Relaxed crystal structures

Pb2CoWO6 (C2/m), relaxed in r2SCAN:
{"group": "C2/m", "cell": {"a": 9.693, "b": 5.649, "c": 5.711, "beta": 125.84}, "sites": [["Pb", "4i", 0.251, 0, 0.7418], ["Co", "2a", 0, 0, 0], ["W", "2d", 0, 0.5, 0.5], ["O", "4i", 0.2594, 0, 0.2039], ["O", "8j", 0.032, 0.26, 0.2946]]}
